Relaxed structures: Fm-3m CaF2(111) on R-3m NaYS2(0001)

2 cells of CaF2(111) on 2 of NaYS2(0001), with [10-1] along [11-20]; the film is strained by +3.2% and +3.2% in the plane and −3.0% along its normal. The learned potential PET-MAD placed the film on the substrate, for up to three pairs of terminations. DFT then relaxed up to 6 Å on each side of the interface, with the rest of the substrate held and the rest of the film rigid, and the same atoms of each slab alone.

The interface (12 Ca, 24 F, 6 Na, 12 S and 6 Y atoms), relaxed in r2SCAN+rVV10:
60
Lattice="-1.9793 3.4283 0 -5.9381 -3.4283 0 0 0 50.4" pbc="T T F"
Na -3.988 -0.017 6.835
S -1.995 -1.152 8.184
S -5.93 -1.136 8.246
Y -1.961 1.151 9.697
Y -3.981 -2.298 9.763
S -3.938 0.014 11.238
S -0.023 -0.012 11.24
Na -5.938 -1.143 13.016
Na -1.979 -1.143 13.016
S -3.959 -2.286 14.778
S -1.979 1.143 14.778
Y -3.959 0 16.294
Y 0 0 16.294
S -5.938 -1.143 17.809
S -1.979 -1.143 17.809
Na -3.959 -2.286 19.571
Na -1.979 1.143 19.571
S -7.915 -0.001 21.334
S -3.958 -0.003 21.355
Y -5.955 -1.156 22.861
Y -3.938 2.294 22.86
S -5.953 1.131 24.353
S -1.961 1.15 24.383
Na -3.961 -0.005 25.727
F -4.032 2.236 26.879
F -5.775 -1.055 27.016
Ca -1.832 1.221 27.497
Ca -5.938 1.137 27.695
F -7.894 0.007 28.301
F -3.857 0.052 28.322
F -5.886 1.166 29.929
F -1.894 1.185 29.857
Ca -7.869 0.021 30.623
Ca -3.872 0.043 30.616
F -5.874 -1.113 31.348
F -3.889 2.319 31.344
F -7.851 0.031 32.924
F -3.892 0.031 32.924
Ca -5.87 -1.111 33.653
Ca -3.891 2.317 33.653
F -5.87 1.173 34.381
F -1.911 1.173 34.381
F -5.872 -1.111 35.964
F -3.892 2.317 35.964
Ca -5.87 1.174 36.693
Ca -1.912 1.174 36.693
F -7.849 0.031 37.421
F -3.891 0.031 37.421
F -5.871 1.172 39.006
F -1.912 1.172 39.006
Ca -7.847 0.033 39.738
Ca -3.889 0.033 39.738
F -5.87 -1.115 40.473
F -3.891 2.314 40.473
F -7.853 0.025 42.025
F -3.894 0.025 42.025
Ca -5.869 -1.117 42.769
Ca -3.89 2.311 42.769
F -5.873 1.167 43.52
F -1.915 1.167 43.52

The strained slab of Fm-3m CaF2(111) alone (12 Ca and 24 F atoms), relaxed in r2SCAN+rVV10:
36
Lattice="-1.9793 3.4283 0 -5.9381 -3.4283 0 0 0 30.24" pbc="T T F"
F -5.859 -1.112 6.777
F -3.883 2.314 6.772
Ca -5.861 1.172 7.525
Ca -1.904 1.172 7.525
F -7.844 0.028 8.268
F -3.879 0.031 8.27
F -5.865 1.171 9.82
F -1.904 1.173 9.823
Ca -7.845 0.03 10.556
Ca -3.886 0.03 10.557
F -5.863 -1.112 11.289
F -3.887 2.315 11.288
F -7.846 0.03 12.873
F -3.887 0.03 12.873
Ca -5.865 -1.113 13.602
Ca -3.886 2.316 13.602
F -5.865 1.172 14.33
F -1.906 1.172 14.33
F -5.867 -1.113 15.913
F -3.887 2.316 15.913
Ca -5.865 1.173 16.641
Ca -1.907 1.173 16.641
F -7.844 0.029 17.37
F -3.886 0.029 17.37
F -5.866 1.171 18.954
F -1.907 1.171 18.954
Ca -7.842 0.032 19.686
Ca -3.884 0.032 19.686
F -5.865 -1.116 20.421
F -3.886 2.312 20.421
F -7.848 0.024 21.973
F -3.889 0.024 21.973
Ca -5.864 -1.118 22.718
Ca -3.885 2.31 22.718
F -5.868 1.166 23.468
F -1.91 1.166 23.468
